Relaxed structures from a DFT study of the etch step (*Si)3SiF + HF(g) → (*Si)2SiF2 + *SiH (HF breaking the Si-Si back bond) on Si(111), with one F on each top Si atom

They can include metastable forms and reference structures, such as a clean host or a free molecule. Learned potentials proposed many of the starting structures, and made any amorphous part.

A slab (F10H10Si54), relaxed in r2SCAN+rVV10 with the first 27 atoms held:
74
Lattice="11.531 0 0 -5.7655 9.9861 0 0 0 25" pbc="T T F"
H 1.922 1.11 6
H 5.765 1.11 6
H 9.609 1.11 6
H 0 4.438 6
H 3.844 4.438 6
H 7.687 4.438 6
H -1.922 7.767 6
H 1.922 7.767 6
H 5.766 7.767 6
Si 1.922 1.11 7.495
Si 5.765 1.11 7.495
Si 9.609 1.11 7.495
Si 0 4.438 7.495
Si 3.844 4.438 7.495
Si 7.687 4.438 7.495
Si -1.922 7.767 7.495
Si 1.922 7.767 7.495
Si 5.766 7.767 7.495
Si 0 0 8.28
Si 3.844 0 8.28
Si 7.687 0 8.28
Si -1.922 3.329 8.28
Si 1.922 3.329 8.28
Si 5.766 3.329 8.28
Si -3.844 6.657 8.28
Si 0 6.657 8.28
Si 3.844 6.657 8.28
Si 0.001 0 10.628
Si 3.843 0.003 10.628
Si 7.689 -0.001 10.626
Si -1.92 3.328 10.629
Si 1.924 3.327 10.63
Si 5.765 3.33 10.63
Si -3.844 6.657 10.628
Si -0.002 6.653 10.625
Si 3.845 6.657 10.628
Si 0.002 2.218 11.418
Si 3.847 2.219 11.425
Si 7.688 2.218 11.41
Si -1.923 5.547 11.416
Si 1.921 5.547 11.409
Si 5.767 5.548 11.419
Si -3.842 8.876 11.412
Si 0.001 8.873 11.401
Si 3.845 8.875 11.413
Si 0.002 2.218 13.775
Si 3.846 2.224 13.788
Si 7.692 2.22 13.765
Si -1.923 5.545 13.772
Si 1.919 5.547 13.761
Si 5.765 5.549 13.776
Si -3.842 8.877 13.765
Si 0.001 8.865 13.751
Si 3.845 8.875 13.767
Si 1.924 1.105 14.534
Si 5.774 1.094 14.503
Si 9.611 1.106 14.527
Si 0.001 4.438 14.529
Si 3.839 4.45 14.536
Si 7.686 4.436 14.532
Si -1.921 7.767 14.523
Si 1.923 7.764 14.521
Si 5.769 7.77 14.528
F 5.807 1.033 16.12
F 1.926 1.092 16.135
F 9.598 1.105 16.129
F 0.004 4.443 16.13
F 7.693 4.421 16.132
F 3.811 4.486 16.132
F -1.909 7.784 16.125
F 1.911 7.774 16.122
F 5.772 7.787 16.129
H 5.401 2.012 17.69
F 5.074 2.752 18.136

A slab (F10H10Si54), relaxed in r2SCAN+rVV10 with the first 27 atoms held:
74
Lattice="11.531 0 0 -5.7655 9.9861 0 0 0 25" pbc="T T F"
H 1.922 1.11 6
H 5.765 1.11 6
H 9.609 1.11 6
H 0 4.438 6
H 3.844 4.438 6
H 7.687 4.438 6
H -1.922 7.767 6
H 1.922 7.767 6
H 5.766 7.767 6
Si 1.922 1.11 7.495
Si 5.765 1.11 7.495
Si 9.609 1.11 7.495
Si 0 4.438 7.495
Si 3.844 4.438 7.495
Si 7.687 4.438 7.495
Si -1.922 7.767 7.495
Si 1.922 7.767 7.495
Si 5.766 7.767 7.495
Si 0 0 8.28
Si 3.844 0 8.28
Si 7.687 0 8.28
Si -1.922 3.329 8.28
Si 1.922 3.329 8.28
Si 5.766 3.329 8.28
Si -3.844 6.657 8.28
Si 0 6.657 8.28
Si 3.844 6.657 8.28
Si 0 0 10.628
Si 3.841 0.011 10.631
Si 7.691 0.006 10.63
Si 1.931 3.32 10.631
Si 5.764 3.327 10.641
Si 9.604 3.32 10.63
Si 0.001 6.657 10.606
Si 3.851 6.658 10.629
Si 7.678 6.657 10.63
Si 0.002 2.219 11.413
Si 7.683 2.219 11.448
Si -1.918 5.549 11.375
Si 1.919 5.549 11.378
Si 5.764 5.543 11.444
Si -3.842 8.877 11.413
Si 0 8.871 11.377
Si 3.845 8.877 11.417
Si 3.85 2.221 11.461
Si -1.897 5.561 13.712
Si 1.918 5.555 13.714
Si 0.005 8.869 13.712
Si 0.004 2.22 13.767
Si 3.856 2.226 13.84
Si 7.679 2.218 13.822
Si 5.76 5.541 13.816
Si -3.84 8.878 13.767
Si 3.844 8.877 13.774
Si 1.919 1.106 14.542
Si 9.619 1.11 14.537
Si 0.009 4.447 14.499
Si 7.735 4.467 14.501
Si -1.908 7.768 14.499
Si 1.914 7.762 14.501
Si 5.771 7.773 14.535
Si 5.768 1.059 14.561
Si 3.803 4.464 14.559
F 5.774 0.779 16.135
F 1.881 1.084 16.144
F 9.638 1.108 16.141
F -0.004 4.471 16.101
F 3.578 4.61 16.136
F 7.914 4.577 16.119
F -1.892 7.744 16.101
F 1.89 7.747 16.103
F 5.779 7.785 16.14
F 5.782 3.325 16.672
H 6.548 3.784 16.937

A slab (F10H10Si54), relaxed in r2SCAN+rVV10 with the first 27 atoms held:
74
Lattice="11.531 0 0 -5.7655 9.9861 0 0 0 25" pbc="T T F"
H 1.922 1.11 6
H 5.765 1.11 6
H 9.609 1.11 6
H 0 4.438 6
H 3.844 4.438 6
H 7.687 4.438 6
H -1.922 7.767 6
H 1.922 7.767 6
H 5.766 7.767 6
Si 1.922 1.11 7.495
Si 5.765 1.11 7.495
Si 9.609 1.11 7.495
Si 0 4.438 7.495
Si 3.844 4.438 7.495
Si 7.687 4.438 7.495
Si -1.922 7.767 7.495
Si 1.922 7.767 7.495
Si 5.766 7.767 7.495
Si 0 0 8.28
Si 3.844 0 8.28
Si 7.687 0 8.28
Si -1.922 3.329 8.28
Si 1.922 3.329 8.28
Si 5.766 3.329 8.28
Si -3.844 6.657 8.28
Si 0 6.657 8.28
Si 3.844 6.657 8.28
Si 3.85 0.033 10.643
Si 11.519 0.001 10.629
Si 1.915 3.324 10.647
Si 5.763 3.336 10.631
Si 9.605 3.317 10.629
Si 0.031 6.645 10.643
Si -3.787 6.691 10.581
Si 3.847 6.651 10.63
Si 1.913 9.98 10.629
Si 5.837 5.589 11.296
Si -0.009 2.213 11.439
Si 7.677 2.213 11.414
Si -1.911 5.541 11.386
Si -3.842 8.889 11.386
Si -0.009 8.87 11.417
Si 3.834 8.869 11.414
Si 3.838 2.251 11.485
Si 1.946 5.526 11.484
Si 5.81 5.569 13.606
H 4.519 4.816 13.658
Si -2.015 5.522 13.725
Si -3.913 8.803 13.725
Si -0.038 2.196 13.803
Si 7.636 2.178 13.77
Si -0.054 8.843 13.772
Si 3.784 8.85 13.769
Si 3.774 2.155 13.868
Si 1.837 5.516 13.867
Si 1.847 0.992 14.544
Si 9.563 1.08 14.536
Si -0.133 4.43 14.544
Si 7.614 4.398 14.501
Si -1.986 7.728 14.509
Si 5.693 7.716 14.501
Si 5.726 1.064 14.561
Si 1.866 7.751 14.561
Si 3.271 4.104 15.101
F 4.416 4.764 16
F 1.821 0.842 16.137
F 9.556 1.075 16.138
F -0.278 4.483 16.137
F 7.597 4.451 16.099
F -1.987 7.727 16.11
F 5.731 7.676 16.099
F 5.783 1.05 16.162
F 2.292 3.541 16.236
F 1.883 7.807 16.162

A slab (F10H10Si54), relaxed in r2SCAN+rVV10 with the first 27 atoms held:
74
Lattice="11.531 0 0 -5.7655 9.9861 0 0 0 25" pbc="T T F"
H 1.922 1.11 6
H 5.766 1.11 6
H 9.609 1.11 6
H 0 4.438 6
H 3.844 4.438 6
H 7.687 4.438 6
H -1.922 7.767 6
H 1.922 7.767 6
H 5.766 7.767 6
Si 1.922 1.11 7.495
Si 5.766 1.11 7.495
Si 9.609 1.11 7.495
Si 0 4.438 7.495
Si 3.844 4.438 7.495
Si 7.687 4.438 7.495
Si -1.922 7.767 7.495
Si 1.922 7.767 7.495
Si 5.766 7.767 7.495
Si 0 0 8.28
Si 3.844 0 8.28
Si 7.687 0 8.28
Si -1.922 3.329 8.28
Si 1.922 3.329 8.28
Si 5.766 3.329 8.28
Si -3.844 6.658 8.28
Si 0 6.658 8.28
Si 3.844 6.658 8.28
Si 7.695 0.01 10.629
Si 11.524 0.01 10.629
Si -1.922 3.34 10.629
Si 1.929 3.329 10.63
Si 5.757 3.327 10.63
Si 0.026 6.637 10.643
Si 7.661 6.635 10.643
Si 3.844 6.666 10.646
Si -1.923 9.919 10.581
Si 3.843 2.136 11.296
Si 0.002 2.232 11.413
Si 7.687 2.232 11.414
Si -1.921 5.56 11.418
Si -3.854 8.869 11.387
Si 0.011 8.87 11.387
Si 3.844 8.887 11.44
Si 1.953 5.538 11.484
Si 5.735 5.536 11.485
Si 3.847 2.172 13.605
H 3.849 3.667 13.654
Si -3.816 8.974 13.726
Si -0.025 8.972 13.725
Si -0.007 2.285 13.768
Si 7.697 2.285 13.769
Si -1.92 5.612 13.773
Si 3.844 8.922 13.804
Si 1.906 5.638 13.866
Si 5.785 5.641 13.867
Si 1.929 1.199 14.501
Si 5.763 1.195 14.501
Si 9.611 1.165 14.536
Si -1.92 7.843 14.509
Si 1.861 7.887 14.543
Si 5.829 7.89 14.544
Si -0.015 4.495 14.561
Si 7.706 4.496 14.561
Si 3.846 5.102 15.1
F 3.847 3.778 15.997
F 1.982 1.187 16.099
F 5.709 1.183 16.099
F 9.612 1.175 16.137
F -1.92 7.845 16.11
F 1.743 7.985 16.136
F 5.947 7.987 16.137
F -0.053 4.452 16.161
F 7.745 4.453 16.162
F 3.844 6.229 16.237
